Relaxed structures from a DFT study of Ir(acac)(CO)2 adsorbed on Ir(111) precovered with 2.5 acac per nm²

They can include metastable forms and reference structures, such as a clean host or a free molecule. Learned potentials proposed many of the starting structures, and made any amorphous part.

A slab (C20H28Ir150O8), relaxed in rev-vdW-DF2 with the first 100 atoms held:
206
Lattice="13.643 0 0 -6.8215 11.8152 0 0 0 32.5" pbc="T T F"
Ir 1.364 0.788 6
Ir 4.093 0.788 6
Ir 6.821 0.788 6
Ir 9.55 0.788 6
Ir 12.279 0.788 6
Ir 0 3.151 6
Ir 2.729 3.151 6
Ir 5.457 3.151 6
Ir 8.186 3.151 6
Ir 10.914 3.151 6
Ir -1.364 5.514 6
Ir 1.364 5.514 6
Ir 4.093 5.514 6
Ir 6.822 5.514 6
Ir 9.55 5.514 6
Ir -2.729 7.877 6
Ir 0 7.877 6
Ir 2.729 7.877 6
Ir 5.457 7.877 6
Ir 8.186 7.877 6
Ir -4.093 10.24 6
Ir -1.364 10.24 6
Ir 1.364 10.24 6
Ir 4.093 10.24 6
Ir 6.822 10.24 6
Ir 0 0 8.228
Ir 2.729 0 8.228
Ir 5.457 0 8.228
Ir 8.186 0 8.228
Ir 10.914 0 8.228
Ir -1.364 2.363 8.228
Ir 1.364 2.363 8.228
Ir 4.093 2.363 8.228
Ir 6.822 2.363 8.228
Ir 9.55 2.363 8.228
Ir -2.729 4.726 8.228
Ir 0 4.726 8.228
Ir 2.729 4.726 8.228
Ir 5.457 4.726 8.228
Ir 8.186 4.726 8.228
Ir -4.093 7.089 8.228
Ir -1.364 7.089 8.228
Ir 1.364 7.089 8.228
Ir 4.093 7.089 8.228
Ir 6.821 7.089 8.228
Ir -5.457 9.452 8.228
Ir -2.729 9.452 8.228
Ir 0 9.452 8.228
Ir 2.729 9.452 8.228
Ir 5.457 9.452 8.228
Ir 0 1.575 10.456
Ir 2.729 1.575 10.456
Ir 5.457 1.575 10.456
Ir 8.186 1.575 10.456
Ir 10.914 1.575 10.456
Ir -1.364 3.938 10.456
Ir 1.364 3.938 10.456
Ir 4.093 3.938 10.456
Ir 6.822 3.938 10.456
Ir 9.55 3.938 10.456
Ir -2.729 6.301 10.456
Ir 0 6.301 10.456
Ir 2.729 6.301 10.456
Ir 5.457 6.301 10.456
Ir 8.186 6.301 10.456
Ir -4.093 8.665 10.456
Ir -1.364 8.665 10.456
Ir 1.364 8.665 10.456
Ir 4.093 8.665 10.456
Ir 6.821 8.665 10.456
Ir -5.457 11.027 10.456
Ir -2.729 11.027 10.456
Ir 0 11.027 10.456
Ir 2.729 11.027 10.456
Ir 5.457 11.027 10.456
Ir 1.364 0.788 12.684
Ir 4.093 0.788 12.684
Ir 6.821 0.788 12.684
Ir 9.55 0.788 12.684
Ir 12.279 0.788 12.684
Ir 0 3.151 12.684
Ir 2.729 3.151 12.684
Ir 5.457 3.151 12.684
Ir 8.186 3.151 12.684
Ir 10.914 3.151 12.684
Ir -1.364 5.514 12.684
Ir 1.364 5.514 12.684
Ir 4.093 5.514 12.684
Ir 6.822 5.514 12.684
Ir 9.55 5.514 12.684
Ir -2.729 7.877 12.684
Ir 0 7.877 12.684
Ir 2.729 7.877 12.684
Ir 5.457 7.877 12.684
Ir 8.186 7.877 12.684
Ir -4.093 10.24 12.684
Ir -1.364 10.24 12.684
Ir 1.364 10.24 12.684
Ir 4.093 10.24 12.684
Ir 6.822 10.24 12.684
Ir 10.914 0.001 14.907
Ir 13.636 0.01 14.929
Ir -1.345 2.367 14.904
Ir 1.359 2.36 14.912
Ir 4.105 2.36 14.923
Ir 6.817 2.368 14.91
Ir 9.553 2.365 14.876
Ir -2.718 4.73 14.887
Ir 0.003 4.721 14.904
Ir 2.729 4.71 14.93
Ir 5.456 4.716 14.917
Ir 8.179 4.721 14.899
Ir -4.09 7.107 14.914
Ir -1.349 7.089 14.924
Ir 1.345 7.077 14.906
Ir 4.086 7.098 14.884
Ir 6.819 7.103 14.896
Ir 8.177 9.434 14.932
Ir -2.724 9.454 14.899
Ir -0.003 9.457 14.905
Ir 2.729 9.47 14.905
Ir 5.448 9.463 14.9
Ir -4.093 11.802 14.889
Ir -1.358 11.812 14.936
Ir 1.361 11.806 14.949
Ir -2.763 6.296 17.049
Ir 5.448 6.301 17.036
Ir -5.468 11.044 17.046
Ir 2.726 1.546 17.057
Ir -0.024 1.573 17.137
Ir 5.426 1.563 17.123
Ir 8.227 1.603 17.054
Ir 10.904 1.623 17.057
Ir 1.369 3.923 17.149
Ir 4.074 3.939 17.131
Ir 9.559 3.94 17.071
Ir -0.006 6.33 17.129
Ir 2.732 6.319 17.06
Ir 8.184 6.277 17.06
Ir -4.132 8.646 17.124
Ir 1.392 8.642 17.055
Ir 6.81 8.622 17.118
Ir -1.355 8.668 17.125
Ir -0.002 11.042 17.13
Ir 2.718 11.035 17.137
Ir 5.449 11.035 17.133
Ir 6.833 3.947 17.186
Ir -1.375 3.974 17.184
Ir 4.09 8.652 17.165
Ir -2.774 11.005 17.18
C -0.637 4.568 19.131
O -0.461 5.938 19.073
O 6.193 8.372 19.059
C 4.956 8.978 19.114
O -4.022 9.234 19.053
C -2.913 10.053 19.127
C 0.786 3.932 19.2
C -1.666 9.128 19.18
C 5.194 10.515 19.182
O 0.09 10.757 19.22
O 2.924 11.266 19.248
O 0.229 1.598 19.26
O 5.746 1.658 19.256
C 6.598 3.913 19.327
O 4.198 4.172 19.286
C 6.695 2.452 19.556
H -1.924 8.201 19.715
C -0.465 9.738 19.728
H 6.132 10.704 19.727
C 0.823 2.594 19.773
C 5.304 4.418 19.826
H 7.434 4.438 19.805
H 1.449 4.615 19.755
C 4.084 11.256 19.756
H 3.916 7.317 20.015
H -2.549 4.743 20.105
H -4.003 11.614 20.112
H 8.039 0.885 20.161
C 4.089 8.383 20.212
H 8.729 2.551 20.271
H -1.804 3.13 20.274
C -1.6 4.209 20.254
H 3.111 8.88 20.254
C -3.069 11.053 20.259
H -2.23 11.761 20.292
C 7.828 1.935 20.398
H 0.427 8.115 20.746
H 2.649 2.505 20.832
H 11.968 0.852 20.931
H 5.884 6.122 20.948
C 11.112 0.168 21.049
C 1.575 2.362 21.047
C 0.149 9.161 20.965
C 5.325 5.184 21.113
H -1.169 4.52 21.225
H 4.598 8.492 21.191
H -3.137 10.507 21.22
H 10.217 0.727 21.348
H 1.036 9.732 21.267
H 1.415 1.344 21.423
H 4.308 5.419 21.449
H 7.51 2.002 21.457
H 1.296 3.108 21.807
H -0.588 9.13 21.783
H 4.566 11.264 21.838
H 5.865 4.618 21.889

A slab (C20H28Ir150O8), relaxed in rev-vdW-DF2 with the first 100 atoms held:
206
Lattice="13.643 0 0 -6.8215 11.8152 0 0 0 32.5" pbc="T T F"
Ir 1.364 0.788 6
Ir 4.093 0.788 6
Ir 6.821 0.788 6
Ir 9.55 0.788 6
Ir 12.279 0.788 6
Ir 0 3.151 6
Ir 2.729 3.151 6
Ir 5.457 3.151 6
Ir 8.186 3.151 6
Ir 10.914 3.151 6
Ir -1.364 5.514 6
Ir 1.364 5.514 6
Ir 4.093 5.514 6
Ir 6.822 5.514 6
Ir 9.55 5.514 6
Ir -2.729 7.877 6
Ir 0 7.877 6
Ir 2.729 7.877 6
Ir 5.457 7.877 6
Ir 8.186 7.877 6
Ir -4.093 10.24 6
Ir -1.364 10.24 6
Ir 1.364 10.24 6
Ir 4.093 10.24 6
Ir 6.822 10.24 6
Ir 0 0 8.228
Ir 2.729 0 8.228
Ir 5.457 0 8.228
Ir 8.186 0 8.228
Ir 10.914 0 8.228
Ir -1.364 2.363 8.228
Ir 1.364 2.363 8.228
Ir 4.093 2.363 8.228
Ir 6.822 2.363 8.228
Ir 9.55 2.363 8.228
Ir -2.729 4.726 8.228
Ir 0 4.726 8.228
Ir 2.729 4.726 8.228
Ir 5.457 4.726 8.228
Ir 8.186 4.726 8.228
Ir -4.093 7.089 8.228
Ir -1.364 7.089 8.228
Ir 1.364 7.089 8.228
Ir 4.093 7.089 8.228
Ir 6.821 7.089 8.228
Ir -5.457 9.452 8.228
Ir -2.729 9.452 8.228
Ir 0 9.452 8.228
Ir 2.729 9.452 8.228
Ir 5.457 9.452 8.228
Ir 0 1.575 10.456
Ir 2.729 1.575 10.456
Ir 5.457 1.575 10.456
Ir 8.186 1.575 10.456
Ir 10.914 1.575 10.456
Ir -1.364 3.938 10.456
Ir 1.364 3.938 10.456
Ir 4.093 3.938 10.456
Ir 6.822 3.938 10.456
Ir 9.55 3.938 10.456
Ir -2.729 6.301 10.456
Ir 0 6.301 10.456
Ir 2.729 6.301 10.456
Ir 5.457 6.301 10.456
Ir 8.186 6.301 10.456
Ir -4.093 8.665 10.456
Ir -1.364 8.665 10.456
Ir 1.364 8.665 10.456
Ir 4.093 8.665 10.456
Ir 6.821 8.665 10.456
Ir -5.457 11.027 10.456
Ir -2.729 11.027 10.456
Ir 0 11.027 10.456
Ir 2.729 11.027 10.456
Ir 5.457 11.027 10.456
Ir 1.364 0.788 12.684
Ir 4.093 0.788 12.684
Ir 6.821 0.788 12.684
Ir 9.55 0.788 12.684
Ir 12.279 0.788 12.684
Ir 0 3.151 12.684
Ir 2.729 3.151 12.684
Ir 5.457 3.151 12.684
Ir 8.186 3.151 12.684
Ir 10.914 3.151 12.684
Ir -1.364 5.514 12.684
Ir 1.364 5.514 12.684
Ir 4.093 5.514 12.684
Ir 6.822 5.514 12.684
Ir 9.55 5.514 12.684
Ir -2.729 7.877 12.684
Ir 0 7.877 12.684
Ir 2.729 7.877 12.684
Ir 5.457 7.877 12.684
Ir 8.186 7.877 12.684
Ir -4.093 10.24 12.684
Ir -1.364 10.24 12.684
Ir 1.364 10.24 12.684
Ir 4.093 10.24 12.684
Ir 6.822 10.24 12.684
Ir 10.912 -0.001 14.908
Ir 13.631 0.011 14.922
Ir -1.348 2.366 14.901
Ir 1.355 2.363 14.906
Ir 4.106 2.37 14.921
Ir 6.818 2.368 14.907
Ir 9.552 2.363 14.876
Ir -2.715 4.721 14.889
Ir 0.005 4.719 14.91
Ir 2.73 4.715 14.932
Ir 5.459 4.72 14.913
Ir 8.179 4.717 14.9
Ir -4.087 7.082 14.875
Ir -1.347 7.083 14.922
Ir 1.347 7.075 14.91
Ir 4.087 7.099 14.886
Ir 6.822 7.103 14.896
Ir -0.007 9.447 14.92
Ir 8.165 9.441 14.911
Ir -2.723 9.452 14.907
Ir 2.73 9.466 14.908
Ir 5.446 9.461 14.901
Ir -4.091 11.804 14.905
Ir -1.361 11.811 14.945
Ir 1.36 11.803 14.945
Ir 2.718 1.562 17.049
Ir 5.455 6.306 17.034
Ir -5.46 11.022 17.048
Ir -0.03 1.564 17.121
Ir 5.438 1.577 17.116
Ir 8.224 1.598 17.059
Ir 10.902 1.619 17.056
Ir 4.087 3.946 17.132
Ir 9.561 3.938 17.073
Ir -2.77 6.296 17.05
Ir -0.009 6.329 17.136
Ir 2.736 6.321 17.066
Ir 8.2 6.292 17.062
Ir -4.119 8.636 17.056
Ir 1.404 8.638 17.061
Ir 6.842 8.629 17.136
Ir -1.385 8.662 17.148
Ir -2.771 11.047 17.116
Ir 0 11.03 17.133
Ir 2.716 11.029 17.137
Ir 5.452 11.034 17.131
Ir 1.378 3.921 17.153
Ir -1.369 3.967 17.178
Ir 6.842 3.951 17.174
Ir 4.108 8.651 17.175
C -0.621 4.531 19.133
O -0.455 5.91 19.08
O 6.228 8.398 19.082
C 4.981 8.989 19.122
O 0.174 1.604 19.246
O 5.723 1.618 19.249
C 0.789 3.922 19.23
C 5.2 10.528 19.183
O 0.08 10.725 19.243
C 6.64 3.852 19.313
O 4.251 4.216 19.282
C -1.459 8.858 19.293
O -2.914 10.782 19.252
O 2.921 11.26 19.253
C 6.676 2.39 19.578
C 0.951 2.545 19.641
C -2.74 9.558 19.553
H -1.454 7.854 19.736
H 6.136 10.738 19.725
H 7.496 4.345 19.791
C 5.371 4.42 19.812
H 1.469 4.601 19.766
C -0.303 9.648 19.762
C 4.085 11.264 19.754
H 3.949 7.324 20.026
H -2.544 4.68 20.096
C -1.589 4.157 20.247
C 4.121 8.39 20.223
H -4.783 9.241 20.166
H 7.948 0.8 20.262
H 2.502 1.215 20.294
H -1.777 3.076 20.256
H -3.727 7.79 20.314
H 3.144 8.887 20.265
H 8.681 2.448 20.364
C -3.774 8.883 20.414
C 7.759 1.859 20.474
C 2.015 2.147 20.623
H 2.762 2.938 20.751
H 0.802 8.144 20.767
H 11.976 0.868 20.911
H 5.986 6.154 20.86
C 11.117 0.19 21.04
C 0.412 9.154 20.984
C 5.434 5.222 21.076
H -1.162 4.463 21.222
H 4.632 8.501 21.2
H 10.225 0.755 21.333
H 1.233 9.827 21.255
H 4.429 5.471 21.436
H 7.41 1.958 21.521
H -3.558 9.144 21.468
H 1.529 1.947 21.595
H -0.293 9.047 21.824
H 4.569 11.293 21.836
H 5.999 4.68 21.851

A slab (C20H28Ir150O8), relaxed in rev-vdW-DF2 with the first 100 atoms held:
206
Lattice="13.643 0 0 -6.8215 11.8152 0 0 0 32.5" pbc="T T F"
Ir 1.364 0.788 6
Ir 4.093 0.788 6
Ir 6.821 0.788 6
Ir 9.55 0.788 6
Ir 12.279 0.788 6
Ir 0 3.151 6
Ir 2.729 3.151 6
Ir 5.457 3.151 6
Ir 8.186 3.151 6
Ir 10.914 3.151 6
Ir -1.364 5.514 6
Ir 1.364 5.514 6
Ir 4.093 5.514 6
Ir 6.822 5.514 6
Ir 9.55 5.514 6
Ir -2.729 7.877 6
Ir 0 7.877 6
Ir 2.729 7.877 6
Ir 5.457 7.877 6
Ir 8.186 7.877 6
Ir -4.093 10.24 6
Ir -1.364 10.24 6
Ir 1.364 10.24 6
Ir 4.093 10.24 6
Ir 6.822 10.24 6
Ir 0 0 8.228
Ir 2.729 0 8.228
Ir 5.457 0 8.228
Ir 8.186 0 8.228
Ir 10.914 0 8.228
Ir -1.364 2.363 8.228
Ir 1.364 2.363 8.228
Ir 4.093 2.363 8.228
Ir 6.822 2.363 8.228
Ir 9.55 2.363 8.228
Ir -2.729 4.726 8.228
Ir 0 4.726 8.228
Ir 2.729 4.726 8.228
Ir 5.457 4.726 8.228
Ir 8.186 4.726 8.228
Ir -4.093 7.089 8.228
Ir -1.364 7.089 8.228
Ir 1.364 7.089 8.228
Ir 4.093 7.089 8.228
Ir 6.821 7.089 8.228
Ir -5.457 9.452 8.228
Ir -2.729 9.452 8.228
Ir 0 9.452 8.228
Ir 2.729 9.452 8.228
Ir 5.457 9.452 8.228
Ir 0 1.575 10.456
Ir 2.729 1.575 10.456
Ir 5.457 1.575 10.456
Ir 8.186 1.575 10.456
Ir 10.914 1.575 10.456
Ir -1.364 3.938 10.456
Ir 1.364 3.938 10.456
Ir 4.093 3.938 10.456
Ir 6.822 3.938 10.456
Ir 9.55 3.938 10.456
Ir -2.729 6.301 10.456
Ir 0 6.301 10.456
Ir 2.729 6.301 10.456
Ir 5.457 6.301 10.456
Ir 8.186 6.301 10.456
Ir -4.093 8.665 10.456
Ir -1.364 8.665 10.456
Ir 1.364 8.665 10.456
Ir 4.093 8.665 10.456
Ir 6.821 8.665 10.456
Ir -5.457 11.027 10.456
Ir -2.729 11.027 10.456
Ir 0 11.027 10.456
Ir 2.729 11.027 10.456
Ir 5.457 11.027 10.456
Ir 1.364 0.788 12.684
Ir 4.093 0.788 12.684
Ir 6.821 0.788 12.684
Ir 9.55 0.788 12.684
Ir 12.279 0.788 12.684
Ir 0 3.151 12.684
Ir 2.729 3.151 12.684
Ir 5.457 3.151 12.684
Ir 8.186 3.151 12.684
Ir 10.914 3.151 12.684
Ir -1.364 5.514 12.684
Ir 1.364 5.514 12.684
Ir 4.093 5.514 12.684
Ir 6.822 5.514 12.684
Ir 9.55 5.514 12.684
Ir -2.729 7.877 12.684
Ir 0 7.877 12.684
Ir 2.729 7.877 12.684
Ir 5.457 7.877 12.684
Ir 8.186 7.877 12.684
Ir -4.093 10.24 12.684
Ir -1.364 10.24 12.684
Ir 1.364 10.24 12.684
Ir 4.093 10.24 12.684
Ir 6.822 10.24 12.684
Ir -0.005 0.015 14.907
Ir 10.917 0.01 14.898
Ir 1.353 2.356 14.922
Ir 4.096 2.372 14.898
Ir 6.831 2.363 14.928
Ir 9.547 2.365 14.945
Ir 12.278 2.358 14.905
Ir 0 4.731 14.875
Ir 2.735 4.728 14.906
Ir 5.453 4.726 14.939
Ir 8.183 4.716 14.914
Ir 10.896 4.728 14.895
Ir -4.095 7.107 14.919
Ir -1.362 7.107 14.895
Ir 1.369 7.084 14.888
Ir 4.085 7.081 14.912
Ir 6.801 7.078 14.906
Ir -5.442 9.447 14.901
Ir -2.719 9.454 14.906
Ir -0.004 9.457 14.908
Ir 2.722 9.473 14.901
Ir 5.455 9.467 14.883
Ir -4.084 11.804 14.889
Ir -1.353 11.802 14.909
Ir 8.194 0.002 14.973
Ir 1.366 8.626 17.049
Ir 4.088 8.666 17.038
Ir 5.406 1.547 17.062
Ir 0.023 1.579 17.146
Ir 2.738 1.555 17.063
Ir 8.194 1.583 17.133
Ir 10.94 1.587 17.125
Ir 1.338 3.937 17.064
Ir 4.096 3.897 17.113
Ir -1.346 3.979 17.051
Ir 9.593 3.959 17.111
Ir -2.714 6.303 17.056
Ir -0.006 6.289 17.065
Ir 5.468 6.313 17.135
Ir 8.182 6.329 17.067
Ir -4.139 8.66 17.128
Ir 6.8 8.669 17.056
Ir -5.487 11.029 17.051
Ir -0.021 11.04 17.127
Ir 2.728 10.969 17.128
Ir 6.831 3.938 17.156
Ir 2.706 6.298 17.156
Ir -1.349 8.642 17.159
Ir -2.764 11.009 17.188
Ir 5.45 11.017 17.162
O -4.012 9.232 19.072
C -2.916 10.072 19.131
O 3.362 10.747 19.072
C 4.605 11.353 19.111
C 11.188 1.071 19.178
O 7.941 1.654 19.25
C -1.655 9.159 19.21
O 0.087 10.806 19.219
O -0.182 1.818 19.262
O 3.856 3.946 19.282
C 7.07 3.908 19.308
O 9.466 4.162 19.262
C 2.856 6.142 19.306
O 5.231 6.57 19.304
C 2.869 4.687 19.588
C 8.327 4.654 19.556
H 10.243 1.264 19.709
C 12.286 1.835 19.742
C -0.463 9.796 19.748
C 7.165 2.506 19.756
H 6.213 4.414 19.765
H 1.973 6.607 19.763
C 4.09 6.788 19.788
H -1.917 8.256 19.782
H 5.678 9.7 19.999
H -4.012 11.656 20.098
H 9.14 6.55 20.173
C 5.493 10.764 20.197
H 6.467 11.27 20.23
H 1.663 3.052 20.292
H 0.85 4.654 20.342
H 7.344 6.439 20.286
C -3.087 11.082 20.255
H -2.243 11.782 20.289
C 8.289 5.894 20.406
C 1.802 4.124 20.481
H 3.496 8.651 20.59
H 5.279 2.26 20.691
H 11.38 3.503 20.663
C 6.343 2.099 20.94
H 0.348 8.209 20.914
C 12.039 2.667 20.963
C 3.967 7.718 20.956
C 0.148 9.289 21.021
H 6.522 1.046 21.189
H 1.081 9.823 21.239
H -3.163 10.549 21.222
H 4.995 10.868 21.182
H -0.669 3.063 21.375
H 4.952 7.962 21.37
H 2.127 4.265 21.531
H 8.371 5.576 21.465
H 11.496 2.086 21.724
H 3.311 7.295 21.732
H 6.568 2.745 21.805
H -0.565 9.399 21.855

A slab (C20H28Ir150O8), relaxed in rev-vdW-DF2 with the first 100 atoms held:
206
Lattice="13.643 0 0 -6.8215 11.8152 0 0 0 32.5" pbc="T T F"
Ir 1.364 0.788 6
Ir 4.093 0.788 6
Ir 6.821 0.788 6
Ir 9.55 0.788 6
Ir 12.279 0.788 6
Ir 0 3.151 6
Ir 2.729 3.151 6
Ir 5.457 3.151 6
Ir 8.186 3.151 6
Ir 10.914 3.151 6
Ir -1.364 5.514 6
Ir 1.364 5.514 6
Ir 4.093 5.514 6
Ir 6.822 5.514 6
Ir 9.55 5.514 6
Ir -2.729 7.877 6
Ir 0 7.877 6
Ir 2.729 7.877 6
Ir 5.457 7.877 6
Ir 8.186 7.877 6
Ir -4.093 10.24 6
Ir -1.364 10.24 6
Ir 1.364 10.24 6
Ir 4.093 10.24 6
Ir 6.822 10.24 6
Ir 0 0 8.228
Ir 2.729 0 8.228
Ir 5.457 0 8.228
Ir 8.186 0 8.228
Ir 10.914 0 8.228
Ir -1.364 2.363 8.228
Ir 1.364 2.363 8.228
Ir 4.093 2.363 8.228
Ir 6.822 2.363 8.228
Ir 9.55 2.363 8.228
Ir -2.729 4.726 8.228
Ir 0 4.726 8.228
Ir 2.729 4.726 8.228
Ir 5.457 4.726 8.228
Ir 8.186 4.726 8.228
Ir -4.093 7.089 8.228
Ir -1.364 7.089 8.228
Ir 1.364 7.089 8.228
Ir 4.093 7.089 8.228
Ir 6.821 7.089 8.228
Ir -5.457 9.452 8.228
Ir -2.729 9.452 8.228
Ir 0 9.452 8.228
Ir 2.729 9.452 8.228
Ir 5.457 9.452 8.228
Ir 0 1.575 10.456
Ir 2.729 1.575 10.456
Ir 5.457 1.575 10.456
Ir 8.186 1.575 10.456
Ir 10.914 1.575 10.456
Ir -1.364 3.938 10.456
Ir 1.364 3.938 10.456
Ir 4.093 3.938 10.456
Ir 6.822 3.938 10.456
Ir 9.55 3.938 10.456
Ir -2.729 6.301 10.456
Ir 0 6.301 10.456
Ir 2.729 6.301 10.456
Ir 5.457 6.301 10.456
Ir 8.186 6.301 10.456
Ir -4.093 8.665 10.456
Ir -1.364 8.665 10.456
Ir 1.364 8.665 10.456
Ir 4.093 8.665 10.456
Ir 6.821 8.665 10.456
Ir -5.457 11.027 10.456
Ir -2.729 11.027 10.456
Ir 0 11.027 10.456
Ir 2.729 11.027 10.456
Ir 5.457 11.027 10.456
Ir 1.364 0.788 12.684
Ir 4.093 0.788 12.684
Ir 6.821 0.788 12.684
Ir 9.55 0.788 12.684
Ir 12.279 0.788 12.684
Ir 0 3.151 12.684
Ir 2.729 3.151 12.684
Ir 5.457 3.151 12.684
Ir 8.186 3.151 12.684
Ir 10.914 3.151 12.684
Ir -1.364 5.514 12.684
Ir 1.364 5.514 12.684
Ir 4.093 5.514 12.684
Ir 6.822 5.514 12.684
Ir 9.55 5.514 12.684
Ir -2.729 7.877 12.684
Ir 0 7.877 12.684
Ir 2.729 7.877 12.684
Ir 5.457 7.877 12.684
Ir 8.186 7.877 12.684
Ir -4.093 10.24 12.684
Ir -1.364 10.24 12.684
Ir 1.364 10.24 12.684
Ir 4.093 10.24 12.684
Ir 6.822 10.24 12.684
Ir 10.914 0.001 14.907
Ir 13.636 0.01 14.929
Ir -1.345 2.367 14.904
Ir 1.359 2.361 14.912
Ir 4.105 2.36 14.923
Ir 6.816 2.368 14.911
Ir 9.553 2.365 14.876
Ir -2.718 4.73 14.887
Ir 0.003 4.721 14.904
Ir 2.729 4.711 14.93
Ir 5.456 4.716 14.917
Ir 8.179 4.721 14.899
Ir -4.09 7.107 14.914
Ir -1.349 7.089 14.924
Ir 1.345 7.077 14.906
Ir 4.086 7.098 14.884
Ir 6.819 7.103 14.896
Ir 8.177 9.434 14.932
Ir -2.724 9.454 14.9
Ir -0.003 9.457 14.905
Ir 2.729 9.47 14.905
Ir 5.448 9.463 14.9
Ir -4.093 11.802 14.889
Ir -1.358 11.812 14.936
Ir 1.361 11.806 14.949
Ir -2.763 6.296 17.049
Ir 5.448 6.301 17.036
Ir -5.468 11.044 17.046
Ir 2.726 1.546 17.057
Ir -0.024 1.573 17.137
Ir 5.426 1.563 17.123
Ir 8.227 1.602 17.055
Ir 10.904 1.623 17.057
Ir 1.369 3.923 17.149
Ir 4.074 3.939 17.131
Ir 9.559 3.94 17.071
Ir -0.006 6.33 17.129
Ir 2.732 6.319 17.06
Ir 8.184 6.277 17.06
Ir -4.132 8.646 17.124
Ir 1.392 8.642 17.055
Ir 6.81 8.622 17.119
Ir -1.355 8.668 17.125
Ir -0.002 11.043 17.13
Ir 2.718 11.035 17.137
Ir 5.449 11.035 17.133
Ir 6.833 3.947 17.186
Ir -1.375 3.974 17.184
Ir 4.09 8.652 17.165
Ir -2.775 11.004 17.18
C -0.637 4.567 19.13
O -0.461 5.937 19.073
O 6.193 8.372 19.06
C 4.956 8.978 19.114
O -4.022 9.233 19.053
C -2.913 10.053 19.128
C 0.787 3.932 19.2
C -1.666 9.128 19.18
C 5.194 10.515 19.182
O 0.09 10.757 19.22
O 2.924 11.267 19.248
O 0.23 1.598 19.259
O 5.742 1.658 19.257
C 6.598 3.912 19.326
O 4.198 4.174 19.286
C 6.693 2.451 19.555
H -1.925 8.2 19.715
C -0.465 9.738 19.727
H 6.133 10.705 19.727
C 0.825 2.594 19.771
C 5.305 4.419 19.825
H 7.435 4.435 19.805
H 1.449 4.616 19.755
C 4.084 11.257 19.755
H 3.914 7.319 20.016
H -2.549 4.741 20.104
H -4.005 11.612 20.113
H 8.032 0.88 20.16
C 4.089 8.384 20.213
H 8.729 2.544 20.264
H -1.804 3.128 20.272
C -1.599 4.207 20.253
H 3.112 8.883 20.256
C -3.07 11.053 20.259
H -2.232 11.761 20.292
C 7.825 1.932 20.395
H 0.43 8.114 20.742
H 2.653 2.506 20.829
H 11.961 0.866 20.919
H 5.891 6.122 20.946
C 11.114 0.173 21.046
C 1.58 2.361 21.045
C 0.15 9.159 20.964
C 5.327 5.187 21.112
H -1.169 4.518 21.225
H 4.599 8.492 21.191
H -3.137 10.506 21.22
H 1.036 9.731 21.267
H 10.216 0.722 21.351
H 1.421 1.342 21.419
H 4.311 5.426 21.446
H 7.512 2.004 21.456
H 1.3 3.105 21.806
H -0.588 9.124 21.781
H 4.584 11.274 21.834
H 5.864 4.62 21.889
